Relaxed structures: amorphous Sc0.8Al0.2O0.91N0.39 on 4H-SiC

The learned potential PET-MAD made the insulator by melting and quenching. DFT then relaxed each cell, the stacks only partly.

A periodic stack with two interfaces, and hydrogen caps where the channel is cut (Al9C120H24N21O48Sc36Si120), relaxed in r2SCAN:
378
Lattice="9.2284 5.328 0 -9.2284 5.328 0 0 0 43.7469" pbc="T T T"
Si -0.01 0.011 0.021
Si -1.563 2.642 -0.003
Si 3.027 5.329 0.018
Si 6.148 5.346 0.025
Si 1.521 8.037 0.11
Si 4.6 2.661 0.324
C 3.03 1.792 0.494
C 0.013 1.799 0.589
C -1.57 4.449 0.575
C -4.64 4.451 0.567
C 1.5 4.451 0.598
C 4.593 4.451 0.625
C -3.089 7.098 0.631
C -0.037 7.135 0.637
C 3.068 7.104 0.627
C 6.128 7.108 0.636
C -7.7 4.479 0.656
C 7.67 4.468 0.65
Si -3.078 1.781 2.507
Si 0.007 1.785 2.486
Si 3.059 1.772 2.503
Si -7.687 4.448 2.517
Si -4.619 4.435 2.469
Si -1.547 4.438 2.482
Si 1.523 4.44 2.491
Si 7.694 4.447 2.521
Si -3.073 7.095 2.543
Si -0.007 7.108 2.512
Si 3.077 7.105 2.508
Si 4.612 4.447 2.553
C -1.538 0.888 3.142
C 1.538 0.888 3.142
C -6.152 3.552 3.142
C -3.076 3.552 3.142
C 0 3.552 3.142
C 3.076 3.552 3.142
C 6.152 3.552 3.142
C -4.614 6.216 3.142
C -1.538 6.216 3.142
C 1.538 6.216 3.142
C 4.614 6.216 3.142
C 0 8.88 3.142
Si -1.538 0.888 5.036
Si 1.538 0.888 5.036
Si -6.152 3.552 5.036
Si -3.076 3.552 5.036
Si 0 3.552 5.036
Si 3.076 3.552 5.036
Si 6.152 3.552 5.036
Si -4.614 6.216 5.036
Si -1.538 6.216 5.036
Si 1.538 6.216 5.036
Si 4.614 6.216 5.036
Si 0 8.88 5.036
C -3.076 1.776 5.666
C 0 1.776 5.666
C 3.076 1.776 5.666
C -7.69 4.44 5.666
C -4.614 4.44 5.666
C -1.538 4.44 5.666
C 1.538 4.44 5.666
C 4.614 4.44 5.666
C 7.69 4.44 5.666
C -3.076 7.104 5.666
C 0 7.104 5.666
C 3.076 7.104 5.666
Si -3.076 1.776 7.554
Si 0 1.776 7.554
Si 3.076 1.776 7.554
Si -7.69 4.44 7.554
Si -4.614 4.44 7.554
Si -1.538 4.44 7.554
Si 1.538 4.44 7.554
Si 4.614 4.44 7.554
Si 7.69 4.44 7.554
Si -3.076 7.104 7.554
Si 0 7.104 7.554
Si 3.076 7.104 7.554
C 0 0 8.178
C -4.614 2.664 8.178
C -1.538 2.664 8.178
C 1.538 2.664 8.178
C 4.614 2.664 8.178
C -6.152 5.328 8.178
C -3.076 5.328 8.178
C 0 5.328 8.178
C 3.076 5.328 8.178
C 6.152 5.328 8.178
C -1.538 7.992 8.178
C 1.538 7.992 8.178
Si 0 0 10.071
Si -4.614 2.664 10.071
Si -1.538 2.664 10.071
Si 1.538 2.664 10.071
Si 4.614 2.664 10.071
Si -6.152 5.328 10.071
Si -3.076 5.328 10.071
Si 0 5.328 10.071
Si 3.076 5.328 10.071
Si 6.152 5.328 10.071
Si -1.538 7.992 10.071
Si 1.538 7.992 10.071
C -3.076 1.776 10.702
C 0 1.776 10.702
C 3.076 1.776 10.702
C -7.69 4.44 10.702
C -4.614 4.44 10.702
C -1.538 4.44 10.702
C 1.538 4.44 10.702
C 4.614 4.44 10.702
C 7.69 4.44 10.702
C -3.076 7.104 10.702
C 0 7.104 10.702
C 3.076 7.104 10.702
H -3.076 1.776 11.772
H 0 1.776 11.772
H 3.076 1.776 11.772
H -7.69 4.44 11.772
H -4.614 4.44 11.772
H -1.538 4.44 11.772
H 1.538 4.44 11.772
H 4.614 4.44 11.772
H 7.69 4.44 11.772
H -3.076 7.104 11.772
H 0 7.104 11.772
H 3.076 7.104 11.772
H -3.076 1.776 15.632
H 0 1.776 15.632
H 3.076 1.776 15.632
H -7.69 4.44 15.632
H -4.614 4.44 15.632
H -1.538 4.44 15.632
H 1.538 4.44 15.632
H 4.614 4.44 15.632
H 7.69 4.44 15.632
H -3.076 7.104 15.632
H 0 7.104 15.632
H 3.076 7.104 15.632
C -3.076 1.776 16.702
C 0 1.776 16.702
C 3.076 1.776 16.702
C -7.69 4.44 16.702
C -4.614 4.44 16.702
C -1.538 4.44 16.702
C 1.538 4.44 16.702
C 4.614 4.44 16.702
C 7.69 4.44 16.702
C -3.076 7.104 16.702
C 0 7.104 16.702
C 3.076 7.104 16.702
Si 0 0 17.333
Si -4.614 2.664 17.333
Si -1.538 2.664 17.333
Si 1.538 2.664 17.333
Si 4.614 2.664 17.333
Si -6.152 5.328 17.333
Si -3.076 5.328 17.333
Si 0 5.328 17.333
Si 3.076 5.328 17.333
Si 6.152 5.328 17.333
Si -1.538 7.992 17.333
Si 1.538 7.992 17.333
C 0 0 19.227
C -4.614 2.664 19.227
C -1.538 2.664 19.227
C 1.538 2.664 19.227
C 4.614 2.664 19.227
C -6.152 5.328 19.227
C -3.076 5.328 19.227
C 0 5.328 19.227
C 3.076 5.328 19.227
C 6.152 5.328 19.227
C -1.538 7.992 19.227
C 1.538 7.992 19.227
Si -3.076 1.776 19.85
Si 0 1.776 19.85
Si 3.076 1.776 19.85
Si -7.69 4.44 19.85
Si -4.614 4.44 19.85
Si -1.538 4.44 19.85
Si 1.538 4.44 19.85
Si 4.614 4.44 19.85
Si 7.69 4.44 19.85
Si -3.076 7.104 19.85
Si 0 7.104 19.85
Si 3.076 7.104 19.85
C -3.076 1.776 21.738
C 0 1.776 21.738
C 3.076 1.776 21.738
C -7.69 4.44 21.738
C -4.614 4.44 21.738
C -1.538 4.44 21.738
C 1.538 4.44 21.738
C 4.614 4.44 21.738
C 7.69 4.44 21.738
C -3.076 7.104 21.738
C 0 7.104 21.738
C 3.076 7.104 21.738
Si -1.538 0.888 22.369
Si 1.538 0.888 22.369
Si -6.152 3.552 22.369
Si -3.076 3.552 22.369
Si 0 3.552 22.369
Si 3.076 3.552 22.369
Si 6.152 3.552 22.369
Si -4.614 6.216 22.369
Si -1.538 6.216 22.369
Si 1.538 6.216 22.369
Si 4.614 6.216 22.369
Si 0 8.88 22.369
C -1.538 0.888 24.262
C 1.538 0.888 24.262
C -6.152 3.552 24.262
C -3.076 3.552 24.262
C 0 3.552 24.262
C 3.076 3.552 24.262
C 6.152 3.552 24.262
C -4.614 6.216 24.262
C -1.538 6.216 24.262
C 1.538 6.216 24.262
C 4.614 6.216 24.262
C 0 8.88 24.262
Si 0.009 1.774 24.908
Si 3.076 1.782 24.901
Si -7.691 4.44 24.891
Si -4.609 4.433 24.887
Si -1.534 4.431 24.881
Si 1.548 4.435 24.907
Si 4.615 4.436 24.904
Si -3.078 7.101 24.892
Si 0.009 7.104 24.896
Si 3.083 7.091 24.924
Si 6.148 7.104 24.902
Si -1.537 9.762 24.866
C -1.526 9.74 26.726
C 0.023 1.757 26.827
C -7.678 4.442 26.777
C -4.592 4.42 26.776
C -1.513 4.407 26.77
C 1.563 4.425 26.809
C 4.636 4.42 26.788
C -6.142 7.108 26.787
C -3.061 7.08 26.787
C 0.031 7.095 26.797
C 3.103 7.064 26.841
C 6.156 7.098 26.807
Si -6.125 5.33 27.342
Si -1.519 7.978 27.347
Si -1.526 2.633 27.394
Si -3.045 5.297 27.374
Si 0.024 5.306 27.37
Si 6.186 5.299 27.4
Si -0.015 10.612 27.38
Si 1.57 2.664 27.505
Si 3.109 5.266 27.487
Si -4.602 7.972 27.46
Si 1.591 8.005 27.463
Si 4.613 7.989 27.464
O 8.986 5.247 29.03
O -6.026 5.339 28.978
O -2.903 5.283 29.022
O -0.011 5.292 29.021
O -1.495 8.025 29.027
O -1.546 2.599 29.092
O -4.608 2.731 29.135
O 3.196 4.995 29.15
N 6.258 5.247 29.107
N 1.678 8.13 29.149
N 1.571 2.694 29.242
N -4.587 7.977 29.181
Al 4.822 4.376 29.932
Al -1.532 9.621 30.029
Sc 0.259 7.086 30.138
Sc 0.136 1.565 30.197
Sc -3.102 6.918 30.211
Sc 6.025 7.063 30.213
Sc -6.384 3.881 30.269
Sc -1.459 4.421 30.275
Sc -6.107 6.926 30.327
Al 1.835 4.174 30.469
O -7.651 5.629 31.097
O 4.813 5.721 31.219
O -2.921 8.906 31.156
N 1.554 5.84 31.278
O -0.343 8.814 31.296
O 0.03 3.451 31.383
N -1.374 6.179 31.423
O 7.728 6.16 31.489
N -4.517 6.081 31.596
O -2.804 3.386 31.655
N 2.965 3.21 31.908
O -5.553 3.209 32.328
Sc 3.208 6.407 32.258
Al -4.073 4.452 32.456
Sc 0.34 10.238 32.637
Sc 0.152 5.51 32.701
Sc -1.708 7.842 32.727
Sc 6.031 4.97 32.831
Al -4.912 7.477 32.777
Sc -1.217 2.484 32.926
O 0.497 1.416 33.549
O -3.591 8.331 33.628
O -1.457 9.686 33.669
Sc 1.836 2.855 33.757
O 4.585 6.031 33.773
O 1.932 6.42 34.019
O 1.359 9.218 34.045
N -0.327 4.043 34.129
N -3.631 4.811 34.233
O -5.84 6.909 34.214
N -1.101 6.776 34.489
Sc 3.052 8.245 34.521
O -1.924 1.706 34.697
Al -1.905 5.092 34.806
Al -4.907 5.733 35.168
Sc 3.865 5.341 35.456
Sc 0.589 5.928 35.545
O 2.381 3.925 35.631
Sc -2.208 8.423 35.61
Sc -8.16 4.92 35.736
Sc -0.562 2.829 35.839
O -6.059 4.541 35.762
Al 7.128 5.836 35.991
N 5.679 4.745 36.235
O 3.386 7.084 36.32
O -0.846 9.87 36.281
O 1.03 1.581 36.43
N -1.347 4.657 36.616
O -4.709 6.435 36.802
O -1.57 1.672 37.243
Sc 2.872 2.484 37.193
O 1.493 9.087 37.386
N 0.672 6.454 37.489
N -2.269 7.879 37.752
Sc -5.936 4.752 37.937
Sc -2.747 5.758 37.884
Sc 2.42 7.208 38.094
Sc 5.709 4.22 38.233
Al -0.136 4.928 38.178
Sc -0.311 8.424 38.233
Sc 0.344 1.376 38.464
O 3.931 3.425 38.65
O -6.859 6.357 38.636
Sc -2.701 2.519 38.677
O -4.049 4.24 38.657
N 0.981 3.536 38.827
N -1.501 5.022 39.445
N 5.909 6.02 39.408
O -0.198 10.28 39.455
O 2.848 8.839 39.61
O -1.073 2.099 39.733
O 2.777 5.837 39.668
Sc 2.54 3.754 40.038
O 0.145 7.587 40.027
Sc 7.643 5.848 40.845
Sc -0.407 3.633 40.859
Sc -4.753 4.324 40.914
Sc -1.532 6.501 40.946
Sc 1.359 9.673 40.872
Sc 4.568 6.194 40.967
Sc 1.47 6.543 41.09
O 1.437 2.912 41.893
N -6.267 5.25 41.885
N 4.633 7.938 41.943
O -3.14 5.43 42.01
N -0.056 5.45 41.974
O -1.519 2.497 42.122
O 3.041 5.285 42.112
O 6.063 5.331 42.133
O -1.76 8.077 42.141
O -0.055 10.6 42.132
O 1.535 8.123 42.231
Si 1.491 2.729 43.557
Si -6.187 5.308 43.577
Si 4.606 7.993 43.65
Si -3.116 5.325 43.664
Si -0.036 5.369 43.699
Si -1.572 8.049 43.738

A periodic stack with two interfaces, and hydrogen caps where the channel is cut (Al9C120H24N21O48Sc36Si120), relaxed in r2SCAN:
378
Lattice="9.2284 5.328 0 -9.2284 5.328 0 0 0 43.5844" pbc="T T T"
Si 6.139 5.314 0.032
Si -4.615 7.955 0.003
Si -4.611 2.675 0.34
C -3.052 1.785 0.593
C 0.002 1.778 0.641
C -4.608 4.449 0.633
C -1.527 4.437 0.581
C 4.623 4.419 0.643
C 7.688 4.442 0.607
C 1.55 4.453 0.598
C -6.16 7.093 0.615
C -3.073 7.079 0.601
C -0.017 7.099 0.608
C 3.067 7.085 0.565
C 1.522 9.769 0.616
Si -3.062 1.779 2.541
Si 0.006 1.779 2.506
Si 3.069 1.773 2.492
Si -7.698 4.446 2.499
Si -1.532 4.442 2.481
Si 1.541 4.437 2.491
Si 4.613 4.426 2.517
Si -4.611 4.451 2.539
Si -3.072 7.095 2.49
Si -0.01 7.103 2.499
Si 3.067 7.097 2.533
Si -1.538 9.762 2.504
C -1.538 0.888 3.142
C 1.538 0.888 3.142
C -6.152 3.552 3.142
C -3.076 3.552 3.142
C 0 3.552 3.142
C 3.076 3.552 3.142
C 6.152 3.552 3.142
C -4.614 6.216 3.142
C -1.538 6.216 3.142
C 1.538 6.216 3.142
C 4.614 6.216 3.142
C 0 8.88 3.142
Si -1.538 0.888 5.036
Si 1.538 0.888 5.036
Si -6.152 3.552 5.036
Si -3.076 3.552 5.036
Si 0 3.552 5.036
Si 3.076 3.552 5.036
Si 6.152 3.552 5.036
Si -4.614 6.216 5.036
Si -1.538 6.216 5.036
Si 1.538 6.216 5.036
Si 4.614 6.216 5.036
Si 0 8.88 5.036
C -3.076 1.776 5.666
C 0 1.776 5.666
C 3.076 1.776 5.666
C -7.69 4.44 5.666
C -4.614 4.44 5.666
C -1.538 4.44 5.666
C 1.538 4.44 5.666
C 4.614 4.44 5.666
C 7.69 4.44 5.666
C -3.076 7.104 5.666
C 0 7.104 5.666
C 3.076 7.104 5.666
Si -3.076 1.776 7.554
Si 0 1.776 7.554
Si 3.076 1.776 7.554
Si -7.69 4.44 7.554
Si -4.614 4.44 7.554
Si -1.538 4.44 7.554
Si 1.538 4.44 7.554
Si 4.614 4.44 7.554
Si 7.69 4.44 7.554
Si -3.076 7.104 7.554
Si 0 7.104 7.554
Si 3.076 7.104 7.554
C 0 0 8.178
C -4.614 2.664 8.178
C -1.538 2.664 8.178
C 1.538 2.664 8.178
C 4.614 2.664 8.178
C -6.152 5.328 8.178
C -3.076 5.328 8.178
C 0 5.328 8.178
C 3.076 5.328 8.178
C 6.152 5.328 8.178
C -1.538 7.992 8.178
C 1.538 7.992 8.178
Si 0 0 10.071
Si -4.614 2.664 10.071
Si -1.538 2.664 10.071
Si 1.538 2.664 10.071
Si 4.614 2.664 10.071
Si -6.152 5.328 10.071
Si -3.076 5.328 10.071
Si 0 5.328 10.071
Si 3.076 5.328 10.071
Si 6.152 5.328 10.071
Si -1.538 7.992 10.071
Si 1.538 7.992 10.071
C -3.076 1.776 10.702
C 0 1.776 10.702
C 3.076 1.776 10.702
C -7.69 4.44 10.702
C -4.614 4.44 10.702
C -1.538 4.44 10.702
C 1.538 4.44 10.702
C 4.614 4.44 10.702
C 7.69 4.44 10.702
C -3.076 7.104 10.702
C 0 7.104 10.702
C 3.076 7.104 10.702
H -3.076 1.776 11.772
H 0 1.776 11.772
H 3.076 1.776 11.772
H -7.69 4.44 11.772
H -4.614 4.44 11.772
H -1.538 4.44 11.772
H 1.538 4.44 11.772
H 4.614 4.44 11.772
H 7.69 4.44 11.772
H -3.076 7.104 11.772
H 0 7.104 11.772
H 3.076 7.104 11.772
H -3.076 1.776 15.632
H 0 1.776 15.632
H 3.076 1.776 15.632
H -7.69 4.44 15.632
H -4.614 4.44 15.632
H -1.538 4.44 15.632
H 1.538 4.44 15.632
H 4.614 4.44 15.632
H 7.69 4.44 15.632
H -3.076 7.104 15.632
H 0 7.104 15.632
H 3.076 7.104 15.632
C -3.076 1.776 16.702
C 0 1.776 16.702
C 3.076 1.776 16.702
C -7.69 4.44 16.702
C -4.614 4.44 16.702
C -1.538 4.44 16.702
C 1.538 4.44 16.702
C 4.614 4.44 16.702
C 7.69 4.44 16.702
C -3.076 7.104 16.702
C 0 7.104 16.702
C 3.076 7.104 16.702
Si 0 0 17.333
Si -4.614 2.664 17.333
Si -1.538 2.664 17.333
Si 1.538 2.664 17.333
Si 4.614 2.664 17.333
Si -6.152 5.328 17.333
Si -3.076 5.328 17.333
Si 0 5.328 17.333
Si 3.076 5.328 17.333
Si 6.152 5.328 17.333
Si -1.538 7.992 17.333
Si 1.538 7.992 17.333
C 0 0 19.227
C -4.614 2.664 19.227
C -1.538 2.664 19.227
C 1.538 2.664 19.227
C 4.614 2.664 19.227
C -6.152 5.328 19.227
C -3.076 5.328 19.227
C 0 5.328 19.227
C 3.076 5.328 19.227
C 6.152 5.328 19.227
C -1.538 7.992 19.227
C 1.538 7.992 19.227
Si -3.076 1.776 19.85
Si 0 1.776 19.85
Si 3.076 1.776 19.85
Si -7.69 4.44 19.85
Si -4.614 4.44 19.85
Si -1.538 4.44 19.85
Si 1.538 4.44 19.85
Si 4.614 4.44 19.85
Si 7.69 4.44 19.85
Si -3.076 7.104 19.85
Si 0 7.104 19.85
Si 3.076 7.104 19.85
C -3.076 1.776 21.738
C 0 1.776 21.738
C 3.076 1.776 21.738
C -7.69 4.44 21.738
C -4.614 4.44 21.738
C -1.538 4.44 21.738
C 1.538 4.44 21.738
C 4.614 4.44 21.738
C 7.69 4.44 21.738
C -3.076 7.104 21.738
C 0 7.104 21.738
C 3.076 7.104 21.738
Si -1.538 0.888 22.369
Si 1.538 0.888 22.369
Si -6.152 3.552 22.369
Si -3.076 3.552 22.369
Si 0 3.552 22.369
Si 3.076 3.552 22.369
Si 6.152 3.552 22.369
Si -4.614 6.216 22.369
Si -1.538 6.216 22.369
Si 1.538 6.216 22.369
Si 4.614 6.216 22.369
Si 0 8.88 22.369
C -1.538 0.888 24.262
C 1.538 0.888 24.262
C -6.152 3.552 24.262
C -3.076 3.552 24.262
C 0 3.552 24.262
C 3.076 3.552 24.262
C 6.152 3.552 24.262
C -4.614 6.216 24.262
C -1.538 6.216 24.262
C 1.538 6.216 24.262
C 4.614 6.216 24.262
C 0 8.88 24.262
Si 0 1.774 24.897
Si 3.081 1.781 24.888
Si -7.69 4.442 24.888
Si -4.614 4.438 24.897
Si -1.538 4.438 24.885
Si 1.543 4.438 24.897
Si 4.616 4.439 24.917
Si 7.684 4.443 24.905
Si -3.079 7.109 24.902
Si -0.003 7.106 24.893
Si 3.078 7.098 24.886
Si 6.149 7.095 24.909
C 0 1.77 26.787
C 3.089 1.786 26.752
C -7.684 4.445 26.795
C -4.62 4.436 26.806
C -1.542 4.439 26.754
C 1.55 4.442 26.786
C 4.618 4.441 26.822
C 7.681 4.443 26.809
C -3.084 7.116 26.799
C -0.003 7.118 26.797
C 3.077 7.097 26.786
C 6.139 7.083 26.802
Si -1.554 2.662 27.407
Si 1.558 2.653 27.42
Si -3.07 5.33 27.374
Si -0.004 5.316 27.404
Si 3.088 5.321 27.413
Si 9.218 5.324 27.391
Si -6.142 5.37 27.386
Si -1.554 8.003 27.411
Si 1.551 7.991 27.36
Si 4.616 7.981 27.411
Si 4.593 2.67 27.489
Si 6.145 5.308 27.536
O -3.037 5.355 29.016
O -6.205 5.482 29.034
N 1.637 2.62 29.118
N -1.601 2.653 29.106
N -0.004 5.333 29.102
O 3.099 5.379 29.12
O 4.552 7.877 29.071
O -1.56 8.026 29.094
O 1.61 8.008 29.056
O 0.011 10.6 29.075
N 4.528 2.65 29.205
N 6.144 5.24 29.271
Sc -0.013 1.833 30.145
Sc 1.537 4.382 30.144
Al 3.061 1.778 30.175
Sc -1.632 4.44 30.195
Sc -7.541 4.51 30.186
Sc -0.064 7.068 30.158
Sc 6.158 7.097 30.232
Sc -3.269 6.949 30.287
Sc 3.14 7.121 30.325
Sc 4.699 4.289 30.557
Sc 7.674 4.475 30.565
O -7.659 6.222 31.213
O 2.97 3.378 31.339
O -4.883 6.23 31.304
O 0.003 3.646 31.412
N -1.52 6.162 31.396
O 1.489 6.299 31.428
O 0.204 8.938 31.357
O -3.121 3.48 31.539
O 2.957 8.828 31.541
N -1.383 1.011 31.596
O 4.528 6.25 31.564
N -2.941 8.688 31.801
Sc -4.651 4.575 32.31
Al -1.859 7.349 32.722
Sc -0.005 5.191 32.799
Sc 0.384 0.551 32.901
Sc 1.492 8.036 32.874
Sc -2.035 2.491 33.032
Sc 2.651 3.198 33.331
Al 4.411 6.158 33.382
O -0.206 7.175 33.571
Al 5.764 3.56 33.793
O 2.018 1.405 33.873
O -1.531 4.369 33.881
N 4.17 4.453 33.995
O 3.034 7.18 33.986
O 0.93 9.567 34.084
O 1.264 4.407 34.158
O 5.755 6.998 34.228
O -0.617 1.757 34.344
O -4.228 4.513 34.295
N -2.831 7.191 34.275
O 7.186 4.436 34.447
Al -2.755 5.438 34.834
Sc -0.677 8.516 35.227
Sc 3.842 8.354 35.528
Sc -0.534 3.594 35.61
Sc -7.675 5.701 35.554
Sc 2.586 5.345 35.725
Sc 7.193 6.03 35.665
O -1.847 5.006 36.326
O -6.27 4.633 36.413
N -0.055 10.168 36.69
O 0.863 4.481 36.812
O -0.206 7.34 36.788
O -1.407 2.231 36.94
O 3.326 3.946 36.883
N 3.097 7.054 36.86
O 1.698 1.78 37.1
O 6.005 5.613 37.168
Al 1.886 3.412 37.893
Sc -0.444 5.664 37.889
Sc 0.885 8.6 37.852
Sc -0.034 1.161 38.082
Sc 4.749 4.479 38.2
Sc -6.257 5.595 38.252
Sc -2.976 1.763 38.619
Al 3.013 7.093 38.762
N -6.385 3.688 39.191
N 1.293 6.363 39.221
N 0.118 3.484 39.395
O 2.946 3.514 39.396
O -3.122 3.548 39.461
O -4.761 6.179 39.508
N 4.485 6.21 39.471
N 1.451 0.873 39.629
O -1.545 6.193 39.599
O -0.117 8.919 39.648
O -1.373 1.033 39.676
N 5.853 3.772 39.822
Sc -1.602 4.275 40.536
Sc -4.657 4.363 40.477
Sc 1.549 4.536 40.504
Sc -3.161 7.128 40.532
Sc 7.561 4.547 40.605
Sc 0.033 7.115 40.631
Sc 1.549 9.755 40.726
Sc 2.993 1.826 40.819
Al 0.075 1.903 40.765
Al 4.738 4.994 40.851
N 1.447 2.71 41.837
N -6.111 5.212 41.845
N -3.116 5.22 41.762
O -0.076 0.114 41.915
O -1.34 2.645 41.888
O 3.247 5.179 41.898
O 0.038 5.365 41.879
O -1.598 8.033 41.892
O 1.398 8.006 41.949
O 6.082 5.368 41.986
O -4.619 7.941 41.951
Si -3.067 5.306 43.45
Si -1.477 2.676 43.524
Si 1.528 2.667 43.521
Si -6.161 5.312 43.522
Si 0.01 5.326 43.544
Si 3.109 5.271 43.543
Si -0.009 0.029 43.575
Si -1.562 7.988 43.555
Si 1.497 8.007 43.569
